Relaxed structures: P41212 MgAs4(100) on P-4m2 InGaSb2(100) [zincblende (110)]

2 cells of MgAs4(100) on 6 of InGaSb2(100), with [010] along [021]; the film is strained by +1.5% and −1.9% in the plane and +0.1% along its normal. The learned potential PET-MAD placed the film on the substrate, for up to three pairs of terminations. DFT then relaxed up to 6 Å on each side of the interface, with the rest of the substrate held and the rest of the film rigid, and the same atoms of each slab alone.

The interface (144 As, 30 Ga, 30 In, 36 Mg and 60 Sb atoms), relaxed in r2SCAN+rVV10:
300
Lattice="8.8893 6.3882 0 -8.8893 12.7764 0 0 0 61.44" pbc="T T F"
Sb -0.003 1.559 6.889
Sb -4.447 7.947 6.889
Sb -0.003 7.947 6.889
Sb 4.442 7.947 6.889
Sb -4.447 14.336 6.889
Sb -0.003 14.336 6.889
Ga 2.219 2.757 7.749
Ga -2.225 9.146 7.749
Ga 2.219 9.146 7.749
Ga 6.664 9.146 7.749
Ga -2.225 15.534 7.749
Ga 2.219 15.534 7.749
In 0.003 0.08 9.322
In -4.442 6.468 9.322
In 0.003 6.468 9.322
In 4.447 6.468 9.322
In -4.442 12.856 9.322
In 0.003 12.856 9.322
Sb -2.223 4.736 9.482
Sb 2.222 4.736 9.482
Sb -6.668 11.124 9.482
Sb -2.223 11.124 9.482
Sb 2.222 11.124 9.482
Sb -2.223 17.512 9.482
Sb 0 1.708 11.649
Ga -2.222 3.194 11.649
Ga 2.222 3.194 11.649
Sb -4.445 8.096 11.649
Sb 0 8.096 11.649
Sb 4.445 8.096 11.649
Ga -6.667 9.582 11.649
Ga -2.222 9.582 11.649
Ga 2.222 9.582 11.649
Sb -4.445 14.484 11.649
Sb 0 14.484 11.649
Ga -2.222 15.971 11.649
In 0 0 13.872
Sb -2.222 4.681 13.872
Sb 2.222 4.681 13.872
In -4.445 6.388 13.872
In 0 6.388 13.872
In 4.445 6.388 13.872
Sb -6.667 11.069 13.872
Sb -2.222 11.069 13.872
Sb 2.222 11.069 13.872
In -4.445 12.776 13.872
In 0 12.776 13.872
Sb -2.222 17.457 13.872
Sb 0 1.708 16.094
Ga -2.222 3.194 16.094
Ga 2.222 3.194 16.094
Sb -4.445 8.096 16.094
Sb 0 8.096 16.094
Sb 4.445 8.096 16.094
Ga -6.667 9.582 16.094
Ga -2.222 9.582 16.094
Ga 2.222 9.582 16.094
Sb -4.445 14.484 16.094
Sb 0 14.484 16.094
Ga -2.222 15.971 16.094
In 0 0 18.317
Sb -2.222 4.681 18.317
Sb 2.222 4.681 18.317
In -4.445 6.388 18.317
In 0 6.388 18.317
In 4.445 6.388 18.317
Sb -6.667 11.069 18.317
Sb -2.222 11.069 18.317
Sb 2.222 11.069 18.317
In -4.445 12.776 18.317
In 0 12.776 18.317
Sb -2.222 17.457 18.317
Sb 0 1.708 20.539
Ga -2.222 3.194 20.539
Ga 2.222 3.194 20.539
Sb -4.445 8.096 20.539
Sb 0 8.096 20.539
Sb 4.445 8.096 20.539
Ga -6.667 9.582 20.539
Ga -2.222 9.582 20.539
Ga 2.222 9.582 20.539
Sb -4.445 14.484 20.539
Sb 0 14.484 20.539
Ga -2.222 15.971 20.539
In -0.032 6.368 22.746
Sb -6.715 11.118 22.68
In 4.436 12.716 22.715
In -4.456 12.754 22.749
Sb -2.193 17.465 22.723
In -0.03 0.094 22.837
Sb -2.234 4.637 22.783
Sb 2.206 4.687 22.76
In 4.451 6.378 22.761
Sb -2.226 11.047 22.776
Sb 2.189 11.045 22.758
In -0.002 12.794 22.816
Ga -2.285 9.363 24.868
Ga -6.567 9.659 24.859
Sb -4.51 14.558 24.893
Ga -2.264 16.005 24.94
Sb -4.518 7.973 24.959
Sb 0.003 8.029 25.02
Sb 4.449 8.142 24.97
Ga 2.203 9.57 24.979
Sb -0.047 1.813 25.096
Ga 2.187 3.315 25.064
Sb 0.056 14.563 25.096
Ga -2.265 3.343 25.151
In 4.302 5.989 26.704
In -0.063 5.892 26.826
Sb -2.325 11.141 26.843
In 0.23 12.255 26.803
In -0.091 18.761 26.812
Sb -6.596 10.97 27.133
In 4.324 12.584 27.142
In -4.518 12.905 27.116
Sb -2.357 17.215 27.265
Sb 2.298 10.56 27.418
Sb 2.186 4.401 27.521
Sb -2.351 4.507 27.561
Mg 0.765 14.999 28.248
As 2.816 13.543 29.124
As -2.164 10.536 29.402
As -4.464 14.333 29.427
As -0.123 16.984 29.659
As -0.997 12.671 29.817
Mg -4.634 11.627 30.028
As -5.595 9.271 30.2
As -6.747 13.859 30.397
As -2.338 16.937 30.691
Mg 2.87 11.729 31.1
Mg -1.571 8.509 31.214
As -2.947 13.376 31.183
As 1.313 16.341 31.517
As 0.418 12.449 31.78
As 2.409 2.978 31.872
As -4.019 9.113 32.003
As -1.371 6.04 32.13
As 3.088 9.278 32.099
As 6.931 6.012 32.206
As -6.596 12.104 32.189
As -2.33 15.292 32.478
As -0.333 10.364 32.731
As 0.282 2.689 32.868
As 4.732 5.949 32.907
As -4.754 7.019 32.868
As 0.84 6.236 33.19
As 5.276 9.443 33.222
Mg -4.371 11.329 33.549
Mg 0.096 14.579 33.463
Mg 4.382 3.296 33.867
Mg 0.204 0.219 33.993
As 1.705 9.87 34.013
As -2.705 6.617 34.106
As -1.936 10.69 34.505
As 2.49 13.863 34.56
As 0.455 4.3 34.681
As 4.885 7.546 34.746
As -4.533 13.599 34.92
As -0.073 16.826 34.916
As 0.832 7.836 35.047
As 5.276 10.986 35.116
As -5.543 9.572 35.402
As -1.099 12.767 35.402
As 2.695 4.404 35.611
As 7.14 7.598 35.611
As -6.702 13.546 35.995
As -2.257 16.74 35.995
Mg -1.611 8.509 36.109
Mg 2.834 11.703 36.109
Mg -1.606 3.716 36.687
Mg 2.839 6.91 36.687
As -3.08 13.153 36.81
As 1.365 16.347 36.81
As -3.971 9.184 37.21
As 0.473 12.378 37.21
As 2.517 2.772 37.404
As 6.962 5.966 37.404
As -1.395 6.268 37.621
As 3.05 9.462 37.621
As -6.739 12.007 37.865
As -2.294 15.201 37.865
As -4.815 7.1 38.102
As -0.371 10.294 38.102
As 0.28 2.684 38.315
As 4.725 5.878 38.315
As 0.784 6.318 38.691
As 5.228 9.512 38.691
Mg -4.303 11.357 38.812
Mg 0.142 14.552 38.812
Mg 0.137 0.177 39.391
Mg 4.582 3.371 39.391
As -2.834 6.713 39.513
As 1.611 9.907 39.513
As -1.942 10.684 39.913
As 2.503 13.878 39.913
As 0.46 4.317 40.105
As 4.904 7.511 40.105
As -4.522 13.6 40.326
As -0.077 16.794 40.326
As 0.826 7.857 40.563
As 5.271 11.051 40.563
As -5.543 9.572 40.806
As -1.099 12.767 40.806
As 2.695 4.404 41.015
As 7.14 7.598 41.015
As -6.702 13.546 41.399
As -2.257 16.74 41.399
Mg -1.611 8.509 41.513
Mg 2.834 11.703 41.513
Mg -1.606 3.716 42.091
Mg 2.839 6.91 42.091
As -3.08 13.153 42.214
As 1.365 16.347 42.214
As -3.971 9.184 42.614
As 0.473 12.378 42.614
As 2.517 2.772 42.808
As 6.962 5.966 42.808
As -1.395 6.268 43.025
As 3.05 9.462 43.025
As -6.739 12.007 43.269
As -2.294 15.201 43.269
As -4.815 7.1 43.506
As -0.371 10.294 43.506
As 0.28 2.684 43.719
As 4.725 5.878 43.719
As 0.784 6.318 44.095
As 5.228 9.512 44.095
Mg -4.303 11.357 44.216
Mg 0.142 14.552 44.216
Mg 0.137 0.177 44.795
Mg 4.582 3.371 44.795
As -2.834 6.713 44.917
As 1.611 9.907 44.917
As -1.942 10.684 45.318
As 2.503 13.878 45.318
As 0.46 4.317 45.509
As 4.904 7.511 45.509
As -4.522 13.6 45.73
As -0.077 16.794 45.73
As 0.826 7.857 45.967
As 5.271 11.051 45.967
As -5.543 9.572 46.21
As -1.099 12.767 46.21
As 2.695 4.404 46.419
As 7.14 7.598 46.419
As -6.702 13.546 46.803
As -2.257 16.74 46.803
Mg -1.611 8.509 46.917
Mg 2.834 11.703 46.917
Mg -1.606 3.716 47.495
Mg 2.839 6.91 47.495
As -3.08 13.153 47.618
As 1.365 16.347 47.618
As -3.971 9.184 48.018
As 0.473 12.378 48.018
As 2.517 2.772 48.212
As 6.962 5.966 48.212
As -1.395 6.268 48.429
As 3.05 9.462 48.429
As -6.759 11.998 48.656
As -2.314 15.192 48.656
As -4.816 7.101 48.904
As -0.371 10.296 48.904
As 0.278 2.65 49.069
As 4.723 5.845 49.069
As 0.799 6.406 49.469
As 5.244 9.6 49.469
Mg -4.37 11.328 49.659
Mg 0.074 14.522 49.659
Mg 0.146 0.114 50.219
Mg 4.591 3.308 50.219
As -2.832 6.75 50.342
As 1.612 9.944 50.342
As -1.899 10.771 50.704
As 2.546 13.966 50.704
As 0.48 4.359 50.753
As 4.925 7.554 50.753
As -4.549 13.564 51.172
As -0.104 16.758 51.172
As 0.758 7.907 51.38
As 5.203 11.101 51.38
As -5.542 9.595 51.512
As -1.097 12.79 51.512
As 2.643 4.347 51.739
As 7.087 7.541 51.739
As -6.744 13.513 52.175
As -2.299 16.707 52.175
Mg -1.471 3.649 52.468
Mg 2.974 6.843 52.468
As -2.988 13.112 52.997
As 1.457 16.306 52.997
As 2.144 2.814 53.559
As 6.589 6.008 53.559
As -6.693 11.991 54.065
As -2.249 15.185 54.065
Mg -0.009 0.572 54.48
Mg 4.435 3.766 54.48
As 0.017 3.157 54.584
As 4.462 6.351 54.584

The strained slab of P41212 MgAs4(100) alone (144 As and 36 Mg atoms), relaxed in r2SCAN+rVV10:
180
Lattice="8.8893 6.3882 0 -8.8893 12.7764 0 0 0 40.32" pbc="T T F"
As -1.58 10.298 7.309
As 2.865 13.492 7.309
Mg -4.039 11.084 7.428
Mg 0.406 14.278 7.428
As -4.606 13.625 7.876
As -0.16 16.819 7.874
As -5.652 9.216 8.365
As -1.207 12.411 8.365
As -6.836 13.54 8.919
As -2.388 16.733 8.919
Mg -1.653 8.64 9.383
Mg 2.792 11.835 9.383
As -3.179 13.071 9.737
As 1.266 16.265 9.737
As -4.097 9.138 10.233
As 0.348 12.332 10.233
As -1.392 6.143 10.481
As 3.052 9.336 10.481
As 2.366 2.506 10.615
As 6.811 5.7 10.614
As -6.852 11.958 10.775
As -2.408 15.152 10.776
As 0.164 2.811 11.139
As 4.61 6.005 11.139
As -4.82 7.067 11.176
As -0.376 10.262 11.176
As 0.803 6.291 11.565
As 5.247 9.485 11.565
Mg -4.389 11.347 11.739
Mg 0.056 14.541 11.739
Mg 0.089 0.121 12.339
Mg 4.534 3.315 12.339
As -2.766 6.668 12.426
As 1.679 9.862 12.426
As -2.002 10.664 12.904
As 2.443 13.858 12.904
As 0.418 4.367 13.043
As 4.863 7.561 13.043
As -4.575 13.563 13.265
As -0.13 16.757 13.265
As 0.814 7.83 13.465
As 5.258 11.024 13.465
As -5.58 9.558 13.745
As -1.135 12.752 13.745
As 2.659 4.389 13.955
As 7.104 7.583 13.955
As -6.738 13.532 14.339
As -2.293 16.726 14.339
Mg -1.647 8.494 14.452
Mg 2.798 11.688 14.452
Mg -1.642 3.701 15.03
Mg 2.802 6.896 15.03
As -3.116 13.139 15.154
As 1.329 16.333 15.154
As -4.008 9.17 15.553
As 0.437 12.364 15.553
As 2.481 2.757 15.747
As 6.926 5.951 15.747
As -1.431 6.254 15.964
As 3.014 9.448 15.964
As -6.775 11.992 16.208
As -2.33 15.186 16.208
As -4.851 7.085 16.446
As -0.407 10.28 16.446
As 0.244 2.67 16.659
As 4.689 5.864 16.659
As 0.748 6.303 17.034
As 5.192 9.497 17.034
Mg -4.339 11.343 17.155
Mg 0.106 14.537 17.155
Mg 0.101 0.163 17.734
Mg 4.546 3.357 17.734
As -2.87 6.699 17.857
As 1.575 9.893 17.857
As -1.978 10.669 18.257
As 2.467 13.864 18.257
As 0.423 4.303 18.448
As 4.868 7.497 18.448
As -4.558 13.585 18.67
As -0.114 16.779 18.67
As 0.79 7.843 18.907
As 5.235 11.037 18.907
As -5.58 9.558 19.149
As -1.135 12.752 19.149
As 2.659 4.389 19.359
As 7.104 7.583 19.359
As -6.738 13.532 19.743
As -2.293 16.726 19.743
Mg -1.647 8.494 19.856
Mg 2.798 11.688 19.856
Mg -1.642 3.701 20.434
Mg 2.802 6.896 20.434
As -3.116 13.139 20.558
As 1.329 16.333 20.558
As -4.008 9.17 20.957
As 0.437 12.364 20.957
As 2.481 2.757 21.151
As 6.926 5.951 21.151
As -1.431 6.254 21.368
As 3.014 9.448 21.368
As -6.775 11.992 21.612
As -2.33 15.186 21.612
As -4.851 7.085 21.849
As -0.407 10.28 21.849
As 0.244 2.67 22.063
As 4.689 5.864 22.063
As 0.748 6.303 22.438
As 5.192 9.497 22.438
Mg -4.339 11.343 22.559
Mg 0.106 14.537 22.559
Mg 0.101 0.163 23.138
Mg 4.546 3.357 23.138
As -2.87 6.699 23.261
As 1.575 9.893 23.261
As -1.978 10.669 23.661
As 2.467 13.864 23.661
As 0.423 4.303 23.852
As 4.868 7.497 23.852
As -4.558 13.585 24.074
As -0.114 16.779 24.074
As 0.79 7.843 24.31
As 5.235 11.037 24.31
As -5.58 9.558 24.553
As -1.135 12.752 24.553
As 2.659 4.389 24.762
As 7.104 7.583 24.762
As -6.738 13.532 25.147
As -2.293 16.726 25.147
Mg -1.647 8.494 25.26
Mg 2.798 11.688 25.26
Mg -1.642 3.701 25.838
Mg 2.802 6.896 25.838
As -3.116 13.139 25.962
As 1.329 16.333 25.962
As -4.008 9.17 26.361
As 0.437 12.364 26.361
As 2.481 2.757 26.555
As 6.926 5.951 26.555
As -1.431 6.254 26.772
As 3.014 9.448 26.772
As -6.795 11.984 27
As -2.35 15.178 27
As -4.852 7.087 27.247
As -0.407 10.281 27.247
As 0.242 2.636 27.412
As 4.687 5.83 27.412
As 0.763 6.391 27.812
As 5.208 9.586 27.812
Mg -4.407 11.313 28.002
Mg 0.038 14.508 28.002
Mg 0.11 0.099 28.563
Mg 4.555 3.294 28.563
As -2.868 6.735 28.686
As 1.576 9.929 28.686
As -1.935 10.757 29.048
As 2.51 13.951 29.048
As 0.444 4.345 29.096
As 4.888 7.539 29.096
As -4.585 13.549 29.516
As -0.141 16.743 29.516
As 0.722 7.892 29.723
As 5.167 11.086 29.723
As -5.578 9.581 29.855
As -1.133 12.775 29.855
As 2.606 4.333 30.083
As 7.051 7.527 30.083
As -6.78 13.498 30.518
As -2.335 16.692 30.518
Mg -1.507 3.635 30.812
Mg 2.937 6.829 30.812
As -3.024 13.097 31.341
As 1.421 16.291 31.341
As 2.108 2.8 31.902
As 6.553 5.994 31.902
As -6.729 11.977 32.408
As -2.285 15.171 32.408
Mg -0.045 0.558 32.823
Mg 4.399 3.752 32.823
As -0.019 3.143 32.927
As 4.426 6.337 32.927
